Relaxed structures: R-3m NaScO2(0001) on Pn-3m Cu2O(111)

4 cells of NaScO2(0001) on 1 of Cu2O(111), with [11-20] along [10-1]; the film is strained by −5.0% and −5.0% in the plane and +2.1% along its normal. The learned potential PET-MAD placed the film on the substrate, for up to three pairs of terminations. DFT then relaxed up to 6 Å on each side of the interface, with the rest of the substrate held and the rest of the film rigid, and the same atoms of each slab alone.

The interface (36 Cu, 16 Na, 50 O and 16 Sc atoms), relaxed in r2SCAN+rVV10:
118
Lattice="5.996 0 0 -2.998 5.1927 0 0 0 57.6" pbc="T T F"
O 3 1.224 6.736
Cu 1.522 0.423 7.391
Cu 4.491 0.457 7.406
Cu 2.971 2.905 7.401
Cu 0.072 2.359 7.627
O 2.999 4.689 7.891
O -0.015 3.45 9.178
Cu 3.003 4.962 9.728
Cu -1.495 2.601 9.843
Cu -0.007 5.174 9.756
Cu 1.473 2.615 9.858
O 2.986 1.71 10.365
O 0 0 11.562
Cu 0 1.731 12.174
Cu 2.998 1.731 12.174
Cu -1.499 4.327 12.174
Cu 1.499 4.327 12.174
O 0 3.462 12.786
O 2.998 1.731 14.01
Cu 1.499 0.865 14.622
Cu 4.497 0.865 14.622
Cu 0 3.462 14.622
Cu 2.998 3.462 14.622
O 0 0 15.234
O 0 3.462 16.458
Cu 0 0 17.07
Cu 2.998 0 17.07
Cu -1.499 2.596 17.07
Cu 1.499 2.596 17.07
O 2.998 1.731 17.682
O 0 0 18.906
Cu 0 1.731 19.518
Cu 2.998 1.731 19.518
Cu -1.499 4.327 19.518
Cu 1.499 4.327 19.518
O 0 3.462 20.13
O 2.998 1.731 21.354
Cu 1.499 0.865 21.966
Cu 4.497 0.865 21.966
Cu 0 3.462 21.966
Cu 2.998 3.462 21.966
O 2.998 5.188 22.591
O 0.002 3.481 23.784
Cu 1.53 2.623 24.337
Cu 4.472 2.567 24.27
Cu 3.002 0.025 24.364
Cu 0.033 0.213 24.424
O 2.99 1.73 25
O 0.072 0.541 26.25
Cu 3.265 2.857 26.507
Cu -0.041 2.329 26.712
Cu 1.591 4.734 26.746
Cu -1.403 4.823 26.797
O 0.084 3.991 27.469
Na -1.334 3.433 29.392
Na 1.572 3.429 29.382
O 0.121 2.53 30.801
O 3.118 2.538 30.768
O -1.376 5.06 30.866
O 1.616 5.058 30.864
Sc 1.621 1.616 31.879
Sc 4.617 1.615 31.877
Sc 0.121 4.234 32.009
Sc 3.118 4.235 31.993
O 0.12 0.786 33.097
O 3.119 0.789 33.102
O -1.382 3.337 33.133
O 1.623 3.338 33.134
Na 0.12 2.483 34.696
Na 3.118 2.485 34.696
Na -1.38 5.102 34.702
Na 1.621 5.102 34.702
O 1.619 1.63 36.296
O 4.617 1.63 36.296
O 0.12 4.226 36.296
O 3.118 4.226 36.296
Sc 0.12 0.764 37.456
Sc 3.118 0.764 37.456
Sc -1.379 3.36 37.456
Sc 1.619 3.36 37.456
O 0.12 2.495 38.615
O 3.118 2.495 38.615
O -1.379 5.091 38.615
O 1.619 5.091 38.615
Na 1.619 1.63 40.19
Na 4.617 1.63 40.19
Na 0.121 4.226 40.19
Na 3.119 4.226 40.19
O 0.12 0.764 41.764
O 3.118 0.764 41.764
O -1.379 3.361 41.764
O 1.619 3.361 41.764
Sc 0.12 2.495 42.924
Sc 3.118 2.495 42.924
Sc -1.379 5.091 42.924
Sc 1.619 5.091 42.924
O 1.619 1.63 44.083
O 4.617 1.63 44.083
O 0.12 4.226 44.083
O 3.118 4.226 44.083
Na 0.12 0.757 45.669
Na 3.118 0.757 45.669
Na -1.379 3.366 45.675
Na 1.619 3.366 45.675
O 0.119 2.514 47.211
O 3.117 2.514 47.211
O -1.379 5.07 47.234
O 1.619 5.07 47.234
Sc 1.619 1.619 48.332
Sc 4.617 1.619 48.332
Sc 0.12 4.242 48.444
Sc 3.118 4.242 48.444
O 0.119 0.791 49.477
O 3.117 0.791 49.477
O -1.379 3.326 49.552
O 1.619 3.326 49.552
Na 0.12 2.437 50.9
Na 3.119 2.437 50.9

The strained slab of R-3m NaScO2(0001) alone (16 Na, 32 O and 16 Sc atoms), relaxed in r2SCAN+rVV10:
64
Lattice="5.996 0 0 -2.998 5.1927 0 0 0 34.56" pbc="T T F"
Na -1.372 3.413 6.568
Na 1.626 3.412 6.568
O 0.127 2.525 7.866
O 3.125 2.525 7.866
O -1.372 5.056 7.951
O 1.626 5.056 7.951
Sc 1.626 1.605 8.991
Sc 4.624 1.605 8.991
Sc 0.127 4.23 9.114
Sc 3.125 4.23 9.114
O 0.127 0.782 10.193
O 3.125 0.782 10.193
O -1.372 3.332 10.224
O 1.626 3.332 10.224
Na 0.126 2.479 11.795
Na 3.124 2.479 11.795
Na -1.372 5.094 11.804
Na 1.626 5.094 11.804
O 1.625 1.623 13.389
O 4.623 1.623 13.389
O 0.126 4.219 13.389
O 3.124 4.219 13.389
Sc 0.126 0.757 14.549
Sc 3.124 0.757 14.549
Sc -1.373 3.353 14.549
Sc 1.625 3.353 14.549
O 0.126 2.488 15.708
O 3.124 2.488 15.708
O -1.373 5.085 15.708
O 1.625 5.085 15.708
Na 1.626 1.623 17.282
Na 4.623 1.623 17.282
Na 0.127 4.219 17.282
Na 3.124 4.219 17.282
O 0.126 0.757 18.857
O 3.124 0.757 18.857
O -1.373 3.354 18.857
O 1.625 3.354 18.857
Sc 0.126 2.488 20.017
Sc 3.124 2.488 20.017
Sc -1.373 5.084 20.017
Sc 1.625 5.084 20.017
O 1.625 1.623 21.176
O 4.623 1.623 21.176
O 0.126 4.219 21.176
O 3.124 4.219 21.176
Na 0.126 0.75 22.762
Na 3.124 0.75 22.762
Na -1.373 3.359 22.767
Na 1.625 3.359 22.767
O 0.125 2.507 24.303
O 3.123 2.507 24.303
O -1.373 5.063 24.326
O 1.625 5.063 24.326
Sc 1.625 1.612 25.425
Sc 4.623 1.612 25.425
Sc 0.126 4.235 25.537
Sc 3.124 4.235 25.537
O 0.125 0.784 26.569
O 3.123 0.784 26.569
O -1.373 3.319 26.645
O 1.625 3.319 26.645
Na 0.126 2.43 27.993
Na 3.124 2.43 27.993
